Relaxed structures: MgTiO3

In MgTiO3, one Mg atom in 8 was replaced by Fe, Sn or Te. All runs used one cell of 40 atoms, in which the atoms and the lattice relaxed.

MgTiO3 (R3c), relaxed in BEEF-vdW (VASP):
{"group": "R3c", "cell": {"a": 5.127, "c": 13.964}, "sites": [["Mg", "6a", 0, 0, 0.4991], ["O", "18b", 0.0119, 0.3742, 0.0596], ["Ti", "6a", 0, 0, 0.2837]]}

MgTiO3 (R3c), relaxed in vdW-DF-C09 (SIESTA):
{"group": "R3c", "cell": {"a": 5.098, "c": 13.688}, "sites": [["Mg", "6a", 0, 0, 0.0013], ["O", "18b", 0.0137, 0.3799, 0.0584], ["Ti", "6a", 0, 0, 0.2852]]}

Fe substituting for Mg in MgTiO3 (R3c), 1 in 8, spin-polarized, relaxed in r2SCAN (our DFT code):
{"group": "R3", "cell": {"a": 10.149, "c": 13.728}, "sites": [["Fe", "3a", 0, 0, 0.0043], ["Mg", "3a", 0, 0, 0.501], ["Mg", "9b", 0.0001, 0.5004, 0.0003], ["Mg", "9b", 0.0015, 0.5012, 0.5008], ["O", "9b", 0.0058, 0.8185, 0.9413], ["O", "9b", 0.0064, 0.688, 0.441], ["O", "9b", 0.0069, 0.3189, 0.9408], ["O", "9b", 0.0073, 0.1876, 0.4409], ["O", "9b", 0.0143, 0.1627, 0.1084], ["O", "9b", 0.0148, 0.8548, 0.6077], ["O", "9b", 0.1735, 0.1517, 0.2739], ["O", "9b", 0.1736, 0.0218, 0.7742], ["Ti", "3a", 0, 0, 0.2127], ["Ti", "3a", 0, 0, 0.7153], ["Ti", "9b", 0.0009, 0.4998, 0.2144], ["Ti", "9b", 0.1675, 0.335, 0.0476]]}

Fe substituting for Mg in MgTiO3 (R3c), 1 in 8, spin-polarized, relaxed in PBEsol (our DFT code):
{"group": "R3", "cell": {"a": 10.14, "c": 13.68}, "sites": [["Fe", "3a", 0, 0, 0.0065], ["Mg", "3a", 0, 0, 0.5003], ["Mg", "9b", 0.0001, 0.5004, 0.9995], ["Mg", "9b", 0.0021, 0.5015, 0.5], ["O", "9b", 0.0053, 0.8198, 0.942], ["O", "9b", 0.0063, 0.6887, 0.4414], ["O", "9b", 0.007, 0.1886, 0.4412], ["O", "9b", 0.0073, 0.3183, 0.941], ["O", "9b", 0.0147, 0.1622, 0.1086], ["O", "9b", 0.0161, 0.8557, 0.6081], ["O", "9b", 0.1738, 0.0229, 0.7743], ["O", "9b", 0.174, 0.151, 0.2741], ["Ti", "3a", 0, 0, 0.2119], ["Ti", "3a", 0, 0, 0.7148], ["Ti", "9b", 0.0002, 0.4993, 0.2141], ["Ti", "9b", 0.1674, 0.8324, 0.047]]}

Fe substituting for Mg in MgTiO3 (R3c), 1 in 8, spin-polarized, relaxed in BEEF-vdW (VASP):
{"group": "R3", "cell": {"a": 10.266, "c": 13.951}, "sites": [["Fe", "3a", 0, 0, 0.0034], ["Mg", "3a", 0, 0, 0.5011], ["Mg", "9b", 0.0002, 0.5005, 0.0005], ["Mg", "9b", 0.0015, 0.5014, 0.5009], ["O", "9b", 0.0053, 0.8178, 0.9408], ["O", "9b", 0.0057, 0.6872, 0.4404], ["O", "9b", 0.0063, 0.3191, 0.9404], ["O", "9b", 0.0066, 0.1868, 0.4404], ["O", "9b", 0.0142, 0.1633, 0.1081], ["O", "9b", 0.0146, 0.854, 0.6072], ["O", "9b", 0.1726, 0.1518, 0.2733], ["O", "9b", 0.1729, 0.0209, 0.7738], ["Ti", "3a", 0, 0, 0.2144], ["Ti", "3a", 0, 0, 0.7168], ["Ti", "9b", 0.0012, 0.4997, 0.2158], ["Ti", "9b", 0.1672, 0.3345, 0.0491]]}

Fe substituting for Mg in MgTiO3 (R3c), 1 in 8, spin-polarized, relaxed in r2SCAN+rVV10 (our DFT code):
{"group": "R3", "cell": {"a": 10.129, "c": 13.68}, "sites": [["Fe", "3a", 0, 0, 0.0042], ["Mg", "3a", 0, 0, 0.5009], ["Mg", "9b", 0.0002, 0.5004, 0.0001], ["Mg", "9b", 0.0016, 0.5012, 0.5006], ["O", "9b", 0.006, 0.8188, 0.9415], ["O", "9b", 0.0066, 0.6879, 0.4411], ["O", "9b", 0.0072, 0.3191, 0.9409], ["O", "9b", 0.0075, 0.1875, 0.441], ["O", "9b", 0.014, 0.1625, 0.1086], ["O", "9b", 0.0145, 0.8548, 0.6079], ["O", "9b", 0.1738, 0.152, 0.274], ["O", "9b", 0.1739, 0.0218, 0.7743], ["Ti", "3a", 0, 0, 0.2124], ["Ti", "3a", 0, 0, 0.7151], ["Ti", "9b", 0.0009, 0.4998, 0.2142], ["Ti", "9b", 0.1675, 0.335, 0.0474]]}

Sn substituting for Mg in MgTiO3 (R3c), 1 in 8, relaxed in r2SCAN (our DFT code):
{"group": "R3", "cell": {"a": 10.296, "c": 13.712}, "sites": [["Mg", "3a", 0, 0, 0.5014], ["Mg", "9b", 0.1662, 0.334, 0.3332], ["Mg", "9b", 0.1677, 0.3356, 0.8331], ["O", "9b", 0.0047, 0.3151, 0.9415], ["O", "9b", 0.0073, 0.7898, 0.942], ["O", "9b", 0.0078, 0.6919, 0.4414], ["O", "9b", 0.0089, 0.1864, 0.4413], ["O", "9b", 0.0122, 0.8577, 0.6092], ["O", "9b", 0.0206, 0.1667, 0.1079], ["O", "9b", 0.1677, 0.1479, 0.275], ["O", "9b", 0.1728, 0.0218, 0.7769], ["Sn", "3a", 0, 0, 0.9803], ["Ti", "3a", 0, 0, 0.2148], ["Ti", "3a", 0, 0, 0.7185], ["Ti", "9b", 0.0107, 0.5059, 0.214], ["Ti", "9b", 0.1676, 0.828, 0.0485]]}

Sn substituting for Mg in MgTiO3 (R3c), 1 in 8, relaxed in PBEsol (our DFT code):
{"group": "R3", "cell": {"a": 10.293, "c": 13.658}, "sites": [["Mg", "3a", 0, 0, 0.5004], ["Mg", "9b", 0.1664, 0.3338, 0.3322], ["Mg", "9b", 0.1678, 0.8322, 0.8322], ["O", "9b", 0.0047, 0.314, 0.942], ["O", "9b", 0.0073, 0.789, 0.9422], ["O", "9b", 0.0078, 0.6928, 0.4417], ["O", "9b", 0.0089, 0.1874, 0.4416], ["O", "9b", 0.0135, 0.8587, 0.6097], ["O", "9b", 0.0218, 0.1671, 0.1085], ["O", "9b", 0.1677, 0.1467, 0.2753], ["O", "9b", 0.1727, 0.0228, 0.7776], ["Sn", "3a", 0, 0, 0.9789], ["Ti", "3a", 0, 0, 0.2143], ["Ti", "3a", 0, 0, 0.7182], ["Ti", "9b", 0.0105, 0.5055, 0.2137], ["Ti", "9b", 0.1675, 0.8282, 0.0483]]}

Sn substituting for Mg in MgTiO3 (R3c), 1 in 8, relaxed in BEEF-vdW (VASP):
{"group": "R3", "cell": {"a": 10.416, "c": 13.972}, "sites": [["Mg", "3a", 0, 0, 0.5005], ["Mg", "9b", 0.166, 0.3337, 0.3334], ["Mg", "9b", 0.1674, 0.3355, 0.8337], ["O", "9b", 0.0025, 0.3142, 0.9411], ["O", "9b", 0.0069, 0.6906, 0.4405], ["O", "9b", 0.0073, 0.79, 0.9403], ["O", "9b", 0.0087, 0.1861, 0.4406], ["O", "9b", 0.011, 0.8563, 0.6079], ["O", "9b", 0.0211, 0.1696, 0.1093], ["O", "9b", 0.167, 0.148, 0.2749], ["O", "9b", 0.1709, 0.0201, 0.7761], ["Sn", "3a", 0, 0, 0.9802], ["Ti", "3a", 0, 0, 0.2169], ["Ti", "3a", 0, 0, 0.7191], ["Ti", "9b", 0.0116, 0.5069, 0.2152], ["Ti", "9b", 0.1676, 0.8286, 0.0504]]}

Sn substituting for Mg in MgTiO3 (R3c), 1 in 8, relaxed in r2SCAN+rVV10 (our DFT code):
{"group": "R3", "cell": {"a": 10.276, "c": 13.655}, "sites": [["Mg", "3a", 0, 0, 0.5013], ["Mg", "9b", 0.1663, 0.3339, 0.3329], ["Mg", "9b", 0.1678, 0.8322, 0.8328], ["O", "9b", 0.0052, 0.3155, 0.9418], ["O", "9b", 0.0075, 0.7899, 0.9422], ["O", "9b", 0.008, 0.6919, 0.4416], ["O", "9b", 0.0092, 0.1863, 0.4414], ["O", "9b", 0.012, 0.8576, 0.6094], ["O", "9b", 0.0203, 0.1663, 0.1079], ["O", "9b", 0.1678, 0.148, 0.2751], ["O", "9b", 0.1732, 0.0219, 0.7772], ["Sn", "3a", 0, 0, 0.9799], ["Ti", "3a", 0, 0, 0.2144], ["Ti", "3a", 0, 0, 0.7184], ["Ti", "9b", 0.0106, 0.5057, 0.2138], ["Ti", "9b", 0.1677, 0.828, 0.0484]]}

Sn substituting for Mg in MgTiO3 (R3c), 1 in 8, relaxed in vdW-DF-C09 (SIESTA):
{"group": "R3", "cell": {"a": 10.352, "c": 13.643}, "sites": [["Mg", "3a", 0, 0, 0.4987], ["Mg", "9b", 0.0002, 0.5002, 0.9974], ["Mg", "9b", 0.1676, 0.8316, 0.8308], ["O", "9b", 0.005, 0.3131, 0.9426], ["O", "9b", 0.0071, 0.7869, 0.9429], ["O", "9b", 0.008, 0.6941, 0.4421], ["O", "9b", 0.0092, 0.1884, 0.4418], ["O", "9b", 0.014, 0.8597, 0.61], ["O", "9b", 0.0227, 0.167, 0.1093], ["O", "9b", 0.168, 0.1454, 0.2757], ["O", "9b", 0.1727, 0.0239, 0.7785], ["Sn", "3a", 0, 0, 0.9749], ["Ti", "3a", 0, 0, 0.2139], ["Ti", "3a", 0, 0, 0.718], ["Ti", "9b", 0.0106, 0.5054, 0.214], ["Ti", "9b", 0.1678, 0.8288, 0.0487]]}

Te substituting for Mg in MgTiO3 (R3c), 1 in 8, spin-polarized, relaxed in r2SCAN (our DFT code):
{"group": "R3", "cell": {"a": 10.288, "c": 13.744}, "sites": [["Mg", "3a", 0, 0, 0.5027], ["Mg", "9b", 0.0001, 0.5022, 0.4992], ["Mg", "9b", 0.167, 0.339, 0.3345], ["O", "9b", 0.0055, 0.7992, 0.9442], ["O", "9b", 0.0081, 0.3185, 0.9397], ["O", "9b", 0.0107, 0.1879, 0.4414], ["O", "9b", 0.0117, 0.1522, 0.1029], ["O", "9b", 0.0119, 0.6916, 0.4432], ["O", "9b", 0.0141, 0.858, 0.6092], ["O", "9b", 0.1703, 0.155, 0.2756], ["O", "9b", 0.1708, 0.0191, 0.7769], ["Te", "3a", 0, 0, 0.0021], ["Ti", "3a", 0, 0, 0.2188], ["Ti", "3a", 0, 0, 0.7176], ["Ti", "9b", 0.0099, 0.5041, 0.2121], ["Ti", "9b", 0.1691, 0.8191, 0.043]]}

Te substituting for Mg in MgTiO3 (R3c), 1 in 8, spin-polarized, relaxed in PBEsol (our DFT code):
{"group": "R3", "cell": {"a": 10.271, "c": 13.696}, "sites": [["Mg", "3a", 0, 0, 0.5031], ["Mg", "9b", 0.0004, 0.502, 0.4979], ["Mg", "9b", 0.167, 0.3388, 0.3337], ["O", "9b", 0.0064, 0.8008, 0.9443], ["O", "9b", 0.0089, 0.188, 0.4424], ["O", "9b", 0.0093, 0.318, 0.941], ["O", "9b", 0.01, 0.6925, 0.4433], ["O", "9b", 0.0133, 0.154, 0.1032], ["O", "9b", 0.0154, 0.8588, 0.6103], ["O", "9b", 0.1709, 0.1536, 0.276], ["O", "9b", 0.172, 0.0215, 0.7778], ["Te", "3a", 0, 0, 0.9989], ["Ti", "3a", 0, 0, 0.217], ["Ti", "3a", 0, 0, 0.7167], ["Ti", "9b", 0.0097, 0.5028, 0.2114], ["Ti", "9b", 0.1689, 0.8202, 0.0425]]}

Te substituting for Mg in MgTiO3 (R3c), 1 in 8, spin-polarized, relaxed in BEEF-vdW (VASP):
{"group": "R3", "cell": {"a": 10.393, "c": 13.972}, "sites": [["Mg", "3a", 0, 0, 0.5028], ["Mg", "9b", 0.0004, 0.5019, 0.4993], ["Mg", "9b", 0.1668, 0.3391, 0.3346], ["O", "9b", 0.0061, 0.8019, 0.9427], ["O", "9b", 0.0072, 0.3188, 0.9392], ["O", "9b", 0.0096, 0.1873, 0.4411], ["O", "9b", 0.0103, 0.6902, 0.4423], ["O", "9b", 0.0123, 0.1541, 0.1039], ["O", "9b", 0.0136, 0.8568, 0.6083], ["O", "9b", 0.1704, 0.0184, 0.7758], ["O", "9b", 0.1708, 0.155, 0.2763], ["Te", "3a", 0, 0, 0.0034], ["Ti", "3a", 0, 0, 0.2201], ["Ti", "3a", 0, 0, 0.7183], ["Ti", "9b", 0.0099, 0.5035, 0.2132], ["Ti", "9b", 0.1685, 0.8186, 0.0441]]}

Te substituting for Mg in MgTiO3 (R3c), 1 in 8, spin-polarized, relaxed in r2SCAN+rVV10 (our DFT code):
{"group": "R3", "cell": {"a": 10.267, "c": 13.689}, "sites": [["Mg", "3a", 0, 0, 0.5028], ["Mg", "9b", 0.1647, 0.8311, 0.8322], ["Mg", "9b", 0.167, 0.3389, 0.3343], ["O", "9b", 0.0057, 0.7993, 0.9445], ["O", "9b", 0.0085, 0.3189, 0.94], ["O", "9b", 0.0109, 0.1877, 0.4415], ["O", "9b", 0.0115, 0.1521, 0.1027], ["O", "9b", 0.012, 0.6915, 0.4434], ["O", "9b", 0.0139, 0.858, 0.6096], ["O", "9b", 0.1704, 0.1553, 0.2754], ["O", "9b", 0.1711, 0.0193, 0.7774], ["Te", "3a", 0, 0, 0.0008], ["Ti", "3a", 0, 0, 0.2184], ["Ti", "3a", 0, 0, 0.7175], ["Ti", "9b", 0.0099, 0.5039, 0.2119], ["Ti", "9b", 0.1691, 0.8194, 0.043]]}
